Relaxed structures: Immm Li2PdO2(001) on Pm-3m BaSnO3(100)

6 cells of Li2PdO2(001) on 4 of BaSnO3(100), with [100] along [011]; the film is strained by +4.2% and −2.4% in the plane and +0.2% along its normal. The learned potential PET-MAD placed the film on the substrate, for up to three pairs of terminations. DFT then relaxed up to 6 Å on each side of the interface, with the rest of the substrate held and the rest of the film rigid, and the same atoms of each slab alone.

The interface (20 Ba, 60 Li, 120 O, 30 Pd and 20 Sn atoms), relaxed in r2SCAN+rVV10:
250
Lattice="4.1233 4.1233 0 -8.2465 8.2465 0 0 0 56" pbc="T T F"
O 2.059 2.06 7.088
O -2.065 6.183 7.088
O 2.059 6.183 7.088
O -2.065 10.307 7.088
Ba -4.122 4.122 7.212
Ba 0.001 4.122 7.212
Ba -8.245 8.245 7.212
Ba -4.122 8.245 7.212
O 0 2.06 9.148
Sn 2.06 2.059 9.127
O -2.061 4.122 9.149
O 2.062 4.122 9.149
O -4.123 6.183 9.148
Sn -2.063 6.183 9.127
O 0 6.183 9.148
Sn 2.061 6.183 9.127
O -6.184 8.245 9.149
O -2.061 8.245 9.149
O -4.123 10.306 9.148
Sn -2.063 10.306 9.127
O -2.063 2.062 11.198
O 2.061 2.062 11.198
Ba -0.003 4.12 11.227
Ba 4.121 4.12 11.227
O -6.186 6.185 11.198
O -2.063 6.185 11.198
Ba -4.126 8.244 11.227
Ba -0.002 8.244 11.227
Sn -2.062 2.062 13.261
O 0 2.062 13.261
Sn 2.062 2.062 13.261
O -2.062 4.123 13.261
O 2.062 4.123 13.261
Sn -6.185 6.185 13.261
O -4.123 6.185 13.261
Sn -2.062 6.185 13.261
O 0 6.185 13.261
O -6.185 8.246 13.261
O -2.062 8.246 13.261
O -4.123 10.308 13.261
Ba 0 0 15.323
O -2.062 2.062 15.323
O 2.062 2.062 15.323
Ba -4.123 4.123 15.323
Ba 0 4.123 15.323
O -6.185 6.185 15.323
O -2.062 6.185 15.323
Ba -4.123 8.246 15.323
Sn -2.062 2.062 17.384
O 0 2.062 17.384
Sn 2.062 2.062 17.384
O -2.062 4.123 17.384
O 2.062 4.123 17.384
Sn -6.185 6.185 17.384
O -4.123 6.185 17.384
Sn -2.062 6.185 17.384
O 0 6.185 17.384
O -6.185 8.246 17.384
O -2.062 8.246 17.384
O -4.123 10.308 17.384
Ba 0 0 19.446
O -2.062 2.062 19.446
O 2.062 2.062 19.446
Ba -4.123 4.123 19.446
Ba 0 4.123 19.446
O -6.185 6.185 19.446
O -2.062 6.185 19.446
Ba -4.123 8.246 19.446
O 0 2.078 21.506
O -2.112 4.142 21.454
O 2.076 4.125 21.506
Sn -6.187 6.189 21.512
Sn -2.059 6.184 21.512
O -0.017 6.181 21.462
Sn 2.054 6.191 21.512
O -6.19 8.231 21.461
Sn -6.18 10.302 21.512
O -4.106 10.259 21.454
O -4.123 6.211 21.558
O -2.037 8.248 21.558
O -2.168 2.216 23.537
Ba -0.036 4.128 23.493
Ba 0.001 8.241 23.518
Ba -4.132 8.251 23.519
O -6.035 10.203 23.538
Ba -4.12 12.336 23.49
O -6.215 6.227 23.634
O -2.023 6.157 23.633
O 0.024 1.918 25.201
O 1.925 4.15 25.195
Sn -1.935 1.964 25.647
Sn 1.96 2.195 25.649
O -4.102 5.944 25.702
Sn -2 6.175 25.719
Sn -6.2 6.253 25.72
O 0.086 6.29 25.743
O -6.081 8.338 25.746
O -2.306 8.272 25.703
O -1.835 4.052 25.8
O -4.198 10.541 25.803
Li -3.686 3.949 26.43
Li -4.3 8.689 26.434
Li -0.104 4.313 26.88
Li -8.076 8.171 26.854
O 1.173 2.915 27.51
O 2.901 5.31 27.51
Li -4.129 6.182 27.669
Li -2.065 8.248 27.669
O -1.99 6.106 27.787
O -2.134 10.374 27.788
O -4.02 8.108 28.047
O -0.137 8.348 28.044
Pd -0.026 2.052 28.91
Pd 2.034 4.116 28.91
Pd -2.839 4.875 29.259
Pd -0.77 6.933 29.261
Pd -5.447 7.488 29.257
Pd -3.382 9.543 29.256
O 1.087 3.002 30.34
O 2.979 5.233 30.339
O -1.623 5.718 30.623
O 0.329 7.897 30.646
O -4.496 8.6 30.641
O -2.553 10.771 30.616
Li -0.308 4.403 30.907
Li 1.678 6.541 30.925
Li -5.852 9.947 30.923
Li -3.867 12.085 30.905
Li -3.095 7.193 30.963
Li -1.075 9.296 30.964
Li -0.026 2.058 31.764
Li 2.035 4.12 31.764
Li -2.734 4.793 31.957
Li -0.696 6.833 31.955
Li -5.561 7.574 31.951
Li -3.476 9.659 31.953
O -1.351 3.387 32.29
O 0.708 5.449 32.289
O -4.149 6.184 32.3
O -2.087 8.245 32.3
O -6.944 8.977 32.289
O -4.882 11.041 32.289
Pd -0.368 4.465 33.701
Pd 1.693 6.526 33.701
Pd -3.117 7.213 33.701
Pd -1.056 9.275 33.701
Pd -5.866 9.962 33.701
Pd -3.804 12.024 33.701
O -1.398 3.434 35.114
O 0.664 5.496 35.114
O -4.147 6.183 35.114
O -2.085 8.245 35.114
O -6.896 8.932 35.114
O -4.834 10.993 35.114
Li -0.026 2.059 35.531
Li 2.036 4.121 35.531
Li -2.775 4.808 35.531
Li -0.713 6.87 35.531
Li -5.524 7.557 35.531
Li -3.462 9.619 35.531
Li -0.369 4.465 36.46
Li 1.692 6.527 36.46
Li -3.118 7.214 36.46
Li -1.056 9.276 36.46
Li -5.867 9.963 36.46
Li -3.805 12.025 36.46
O 1.004 3.091 36.878
O 3.066 5.153 36.878
O -1.744 5.84 36.878
O 0.317 7.902 36.878
O -4.493 8.589 36.878
O -2.432 10.65 36.878
Pd -0.025 2.059 38.29
Pd 2.037 4.121 38.29
Pd -2.774 4.808 38.29
Pd -0.712 6.87 38.29
Pd -5.522 7.557 38.29
Pd -3.461 9.619 38.29
O 1.007 3.091 39.703
O 3.069 5.152 39.703
O -1.742 5.839 39.703
O 0.32 7.901 39.703
O -4.49 8.588 39.703
O -2.429 10.65 39.703
Li -0.37 4.465 40.12
Li 1.692 6.526 40.12
Li -3.118 7.213 40.12
Li -1.057 9.275 40.12
Li -5.867 9.962 40.12
Li -3.806 12.024 40.12
Li -0.026 2.06 41.049
Li 2.036 4.122 41.049
Li -2.774 4.809 41.049
Li -0.713 6.871 41.049
Li -5.523 7.558 41.049
Li -3.462 9.62 41.049
O -1.401 3.435 41.467
O 0.661 5.497 41.467
O -4.15 6.184 41.467
O -2.088 8.245 41.467
O -6.899 8.932 41.467
O -4.837 10.994 41.467
Pd -0.368 4.465 42.879
Pd 1.693 6.526 42.879
Pd -3.117 7.213 42.879
Pd -1.056 9.275 42.879
Pd -5.866 9.962 42.879
Pd -3.804 12.024 42.879
O -1.395 3.431 44.287
O 0.667 5.493 44.287
O -4.144 6.18 44.287
O -2.082 8.242 44.287
O -6.893 8.929 44.287
O -4.831 10.99 44.287
Li -0.022 2.058 44.711
Li 2.04 4.119 44.711
Li -2.77 4.806 44.711
Li -0.709 6.868 44.711
Li -5.519 7.555 44.711
Li -3.458 9.617 44.711
Li -0.367 4.461 45.612
Li 1.695 6.522 45.612
Li -3.115 7.209 45.612
Li -1.054 9.271 45.612
Li -5.864 9.958 45.612
Li -3.803 12.02 45.612
O 1.009 3.088 46.049
O 3.071 5.149 46.049
O -1.739 5.837 46.049
O 0.322 7.898 46.049
O -4.488 8.586 46.049
O -2.427 10.647 46.049
Pd -0.016 2.053 47.479
Pd 2.046 4.114 47.479
Pd -2.765 4.802 47.479
Pd -0.703 6.863 47.479
Pd -5.513 7.551 47.479
Pd -3.452 9.612 47.479
O 1.02 3.078 48.855
Li -0.367 4.445 48.925
O 3.081 5.14 48.855
O -1.729 5.827 48.855
Li 1.695 6.507 48.925
Li -3.116 7.194 48.925
O 0.332 7.889 48.855
O -4.478 8.576 48.855
Li -1.054 9.256 48.925
Li -5.865 9.943 48.925
O -2.416 10.638 48.855
Li -3.803 12.005 48.925

The strained slab of Immm Li2PdO2(001) alone (60 Li, 60 O and 30 Pd atoms), relaxed in r2SCAN+rVV10:
150
Lattice="4.1233 4.1233 0 -8.2465 8.2465 0 0 0 34.56" pbc="T T F"
Li -0.374 4.46 6.598
Li 1.688 6.521 6.598
Li -3.123 7.208 6.598
Li -1.061 9.27 6.598
Li -5.872 9.957 6.598
Li -3.81 12.019 6.598
O 1.004 3.088 6.705
O 3.065 5.15 6.704
O -1.745 5.837 6.704
O 0.316 7.898 6.705
O -4.494 8.586 6.704
O -2.432 10.647 6.705
Pd -0.03 2.059 8.091
Pd 2.032 4.121 8.091
Pd -2.778 4.809 8.091
Pd -0.717 6.87 8.091
Pd -5.527 7.557 8.091
Pd -3.466 9.619 8.091
O 0.998 3.093 9.519
O 3.06 5.155 9.519
O -1.75 5.842 9.519
O 0.311 7.904 9.519
O -4.499 8.591 9.519
O -2.438 10.652 9.519
Li -0.376 4.468 9.954
Li 1.686 6.53 9.954
Li -3.125 7.217 9.954
Li -1.063 9.278 9.954
Li -5.873 9.966 9.954
Li -3.811 12.028 9.954
Li -0.033 2.063 10.861
Li 2.029 4.124 10.861
Li -2.781 4.812 10.861
Li -0.72 6.873 10.861
Li -5.53 7.56 10.861
Li -3.469 9.622 10.861
O -1.407 3.438 11.284
O 0.655 5.499 11.284
O -4.156 6.186 11.284
O -2.094 8.248 11.284
O -6.905 8.935 11.284
O -4.843 10.997 11.284
Pd -0.377 4.469 12.693
Pd 1.685 6.531 12.693
Pd -3.126 7.218 12.693
Pd -1.064 9.28 12.693
Pd -5.874 9.967 12.693
Pd -3.813 12.029 12.693
O -1.406 3.439 14.107
O 0.655 5.5 14.107
O -4.155 6.188 14.107
O -2.094 8.249 14.107
O -6.904 8.936 14.107
O -4.842 10.998 14.107
Li -0.034 2.064 14.524
Li 2.027 4.126 14.524
Li -2.783 4.813 14.524
Li -0.721 6.875 14.524
Li -5.532 7.562 14.524
Li -3.47 9.623 14.524
Li -0.377 4.47 15.453
Li 1.684 6.532 15.453
Li -3.126 7.219 15.453
Li -1.065 9.281 15.453
Li -5.875 9.968 15.453
Li -3.813 12.03 15.453
O 0.996 3.096 15.87
O 3.058 5.158 15.87
O -1.753 5.845 15.87
O 0.309 7.906 15.87
O -4.502 8.594 15.87
O -2.44 10.655 15.87
Pd -0.033 2.064 17.282
Pd 2.029 4.126 17.282
Pd -2.782 4.813 17.282
Pd -0.72 6.875 17.282
Pd -5.531 7.562 17.282
Pd -3.469 9.623 17.282
O 0.999 3.095 18.696
O 3.061 5.157 18.696
O -1.75 5.844 18.696
O 0.312 7.906 18.696
O -4.499 8.593 18.696
O -2.437 10.654 18.696
Li -0.378 4.469 19.113
Li 1.684 6.531 19.113
Li -3.127 7.218 19.113
Li -1.065 9.28 19.113
Li -5.875 9.967 19.113
Li -3.814 12.029 19.113
Li -0.034 2.065 20.042
Li 2.028 4.127 20.042
Li -2.783 4.814 20.042
Li -0.721 6.875 20.042
Li -5.532 7.563 20.042
Li -3.47 9.624 20.042
O -1.409 3.439 20.459
O 0.653 5.501 20.459
O -4.158 6.188 20.459
O -2.096 8.25 20.459
O -6.907 8.937 20.459
O -4.845 10.999 20.459
Pd -0.377 4.469 21.871
Pd 1.685 6.531 21.871
Pd -3.126 7.218 21.871
Pd -1.064 9.28 21.871
Pd -5.874 9.967 21.871
Pd -3.813 12.029 21.871
O -1.403 3.436 23.279
O 0.658 5.497 23.279
O -4.152 6.184 23.279
O -2.091 8.246 23.279
O -6.901 8.933 23.279
O -4.839 10.995 23.279
Li -0.03 2.062 23.703
Li 2.032 4.124 23.703
Li -2.779 4.811 23.703
Li -0.717 6.873 23.703
Li -5.528 7.56 23.703
Li -3.466 9.621 23.703
Li -0.375 4.465 24.604
Li 1.687 6.527 24.604
Li -3.124 7.214 24.604
Li -1.062 9.276 24.604
Li -5.873 9.963 24.604
Li -3.811 12.024 24.604
O 1.001 3.092 25.042
O 3.063 5.154 25.042
O -1.748 5.841 25.042
O 0.314 7.903 25.042
O -4.497 8.59 25.042
O -2.435 10.652 25.042
Pd -0.024 2.057 26.471
Pd 2.038 4.119 26.471
Pd -2.773 4.806 26.471
Pd -0.711 6.868 26.471
Pd -5.522 7.555 26.471
Pd -3.46 9.617 26.471
O 1.011 3.083 27.848
O 3.073 5.145 27.848
O -1.737 5.832 27.848
O 0.324 7.894 27.848
O -4.486 8.581 27.848
O -2.425 10.642 27.848
Li -0.375 4.45 27.918
Li 1.687 6.512 27.918
Li -3.124 7.199 27.918
Li -1.062 9.26 27.918
Li -5.873 9.948 27.918
Li -3.811 12.009 27.918

The interface (20 Ba, 60 Li, 120 O, 30 Pd and 20 Sn atoms), relaxed in r2SCAN+rVV10:
250
Lattice="4.1233 4.1233 0 -8.2465 8.2465 0 0 0 56" pbc="T T F"
O -0.001 2.059 6.897
Sn 2.06 2.06 6.916
O -2.059 4.122 6.897
O 2.064 4.122 6.897
O -4.124 6.182 6.897
Sn -2.063 6.184 6.916
O -0.001 6.182 6.897
Sn 2.06 6.184 6.916
O -6.182 8.245 6.897
O -2.059 8.245 6.897
O -4.124 10.306 6.897
Sn -2.063 10.307 6.916
O 2.062 2.061 8.942
Ba -0.002 4.12 8.888
O -2.062 6.184 8.942
O 2.062 6.184 8.942
Ba -4.125 8.243 8.888
Ba -0.002 8.243 8.888
O -2.062 10.307 8.942
Ba -4.125 12.366 8.888
O 0.001 2.061 10.998
O -2.059 4.122 10.999
O 2.064 4.122 10.999
O -4.122 6.184 10.998
Sn -2.061 6.183 11.004
O 0.001 6.184 10.998
Sn 2.062 6.183 11.004
O -6.183 8.245 10.999
O -2.059 8.245 10.999
Sn -6.184 10.306 11.004
O -4.123 10.308 10.998
Sn -2.061 10.306 11.004
Ba 0 0 13.058
O -2.062 2.062 13.058
O 2.062 2.062 13.058
Ba -4.123 4.123 13.058
Ba 0 4.123 13.058
O -6.185 6.185 13.058
O -2.062 6.185 13.058
Ba -4.123 8.246 13.058
Sn -2.062 2.062 15.12
O 0 2.062 15.12
Sn 2.062 2.062 15.12
O -2.062 4.123 15.12
O 2.062 4.123 15.12
Sn -6.185 6.185 15.12
O -4.123 6.185 15.12
Sn -2.062 6.185 15.12
O 0 6.185 15.12
O -6.185 8.246 15.12
O -2.062 8.246 15.12
O -4.123 10.308 15.12
Ba 0 0 17.182
O -2.062 2.062 17.182
O 2.062 2.062 17.182
Ba -4.123 4.123 17.182
Ba 0 4.123 17.182
O -6.185 6.185 17.182
O -2.062 6.185 17.182
Ba -4.123 8.246 17.182
Sn -2.062 2.062 19.243
O 0 2.062 19.243
Sn 2.062 2.062 19.243
O -2.062 4.123 19.243
O 2.062 4.123 19.243
Sn -6.185 6.185 19.243
O -4.123 6.185 19.243
Sn -2.062 6.185 19.243
O 0 6.185 19.243
O -6.185 8.246 19.243
O -2.062 8.246 19.243
O -4.123 10.308 19.243
Ba -4.124 4.133 21.299
Ba -0.002 4.123 21.277
O -2.081 6.205 21.325
O 2.025 6.216 21.279
Ba -4.12 8.248 21.318
O -6.15 10.287 21.279
O -2.04 10.28 21.326
Ba -4.124 12.359 21.284
O -0.017 2.09 23.237
Sn 2.043 2.042 23.328
O 2.071 4.108 23.271
Sn 2.064 6.167 23.326
O -6.247 8.242 23.327
O -2.104 4.129 23.397
Sn -6.193 6.215 23.409
Sn -2.034 6.195 23.401
O 0.008 6.163 23.357
O -4.133 10.252 23.401
O -4.105 6.237 23.473
O -2.003 8.264 23.459
O 1.917 2.115 25.323
Ba -0.035 4.092 25.292
O 2.143 6.085 25.335
Ba -4.135 4.274 25.37
Ba -4.17 12.284 25.351
O -6.227 6.247 25.461
O -1.968 6.17 25.469
Ba -3.928 8.203 25.544
Li 1.881 6.239 27.003
Li -6.205 9.922 26.96
Li -1.501 6.381 27.267
Li -6.106 6.641 27.307
O -4.35 6.014 27.835
O 0.469 5.371 27.913
O -2.238 8.049 27.851
O -6.788 8.483 27.924
O -5.135 10.998 27.929
O -1.865 3.592 27.962
Li 1.773 3.981 28.408
Li -3.171 4.747 28.39
Pd -3.361 7.105 29.229
Pd -1.306 9.136 29.245
Pd -0.65 4.423 29.332
Pd -5.998 9.763 29.326
Pd -3.959 11.871 29.293
Pd 1.395 6.499 29.365
O -1.692 3.414 30.744
O 0.485 5.336 30.738
O -4.406 6.08 30.684
O -2.351 8.141 30.682
O -7.043 8.747 30.732
O -5.144 10.983 30.709
Li -0.23 1.935 31.088
Li -0.974 6.777 31.108
Li -5.731 7.418 31.134
Li -3.71 9.534 31.099
Li 1.806 4.02 31.242
Li -3.055 4.757 31.21
Li -3.365 7.131 32.021
Li -1.321 9.169 32.023
Li -0.616 4.369 32.105
Li 1.458 6.441 32.108
Li -6.096 9.846 32.065
Li -4.018 11.919 32.058
O 0.76 2.98 32.488
O 2.842 5.063 32.488
O -1.986 5.756 32.489
O 0.066 7.804 32.486
O -4.721 8.49 32.487
O -2.668 10.539 32.488
Pd -0.264 1.961 33.898
Pd 1.798 4.023 33.898
Pd -3.013 4.71 33.898
Pd -0.951 6.772 33.898
Pd -5.761 7.459 33.898
Pd -3.7 9.521 33.898
O 0.768 2.992 35.312
O 2.83 5.054 35.312
O -1.981 5.741 35.312
O 0.081 7.803 35.312
O -4.729 8.49 35.312
O -2.668 10.552 35.312
Li -0.609 4.366 35.729
Li 1.453 6.428 35.729
Li -3.357 7.115 35.729
Li -1.296 9.177 35.729
Li -6.106 9.864 35.729
Li -4.045 11.926 35.729
Li -0.265 1.962 36.657
Li 1.797 4.024 36.657
Li -3.013 4.711 36.657
Li -0.952 6.773 36.657
Li -5.762 7.46 36.657
Li -3.7 9.521 36.657
O -1.64 3.337 37.075
O 0.422 5.398 37.075
O -4.389 6.085 37.075
O -2.327 8.147 37.075
O -7.138 8.834 37.075
O -5.076 10.896 37.075
Pd -0.607 4.366 38.487
Pd 1.454 6.428 38.487
Pd -3.356 7.115 38.487
Pd -1.294 9.177 38.487
Pd -6.105 9.864 38.487
Pd -4.043 11.926 38.487
O -1.637 3.336 39.901
O 0.425 5.397 39.901
O -4.386 6.085 39.901
O -2.324 8.146 39.901
O -7.135 8.834 39.901
O -5.073 10.895 39.901
Li -0.265 1.961 40.318
Li 1.797 4.023 40.318
Li -3.014 4.71 40.318
Li -0.952 6.772 40.318
Li -5.763 7.459 40.318
Li -3.701 9.521 40.318
Li -0.608 4.367 41.246
Li 1.454 6.429 41.246
Li -3.357 7.116 41.246
Li -1.295 9.178 41.246
Li -6.106 9.865 41.246
Li -4.044 11.927 41.246
O 0.765 2.993 41.664
O 2.827 5.055 41.664
O -1.983 5.742 41.664
O 0.078 7.803 41.664
O -4.732 8.491 41.664
O -2.671 10.552 41.664
Pd -0.264 1.961 43.076
Pd 1.798 4.023 43.076
Pd -3.013 4.71 43.076
Pd -0.951 6.772 43.076
Pd -5.761 7.459 43.076
Pd -3.7 9.521 43.076
O 0.771 2.989 44.484
O 2.833 5.051 44.484
O -1.977 5.738 44.484
O 0.084 7.8 44.484
O -4.726 8.487 44.484
O -2.665 10.549 44.484
Li -0.604 4.365 44.908
Li 1.458 6.426 44.908
Li -3.353 7.114 44.908
Li -1.291 9.175 44.908
Li -6.102 9.862 44.908
Li -4.04 11.924 44.908
Li -0.262 1.957 45.809
Li 1.8 4.019 45.809
Li -3.011 4.706 45.809
Li -0.949 6.768 45.809
Li -5.76 7.455 45.809
Li -3.698 9.516 45.809
O -1.635 3.333 46.246
O 0.427 5.395 46.246
O -4.384 6.082 46.246
O -2.322 8.144 46.246
O -7.133 8.831 46.246
O -5.071 10.893 46.246
Pd -0.598 4.36 47.676
Pd 1.463 6.421 47.676
Pd -3.347 7.109 47.676
Pd -1.286 9.17 47.676
Pd -6.096 9.857 47.676
Pd -4.034 11.919 47.676
Li -0.262 1.942 49.122
O -1.624 3.324 49.052
Li 1.799 4.003 49.122
Li -3.011 4.691 49.122
O 0.437 5.385 49.052
O -4.373 6.073 49.052
Li -0.949 6.752 49.122
Li -5.76 7.439 49.122
O -2.312 8.134 49.052
O -7.122 8.822 49.052
Li -3.698 9.501 49.122
O -5.061 10.883 49.052
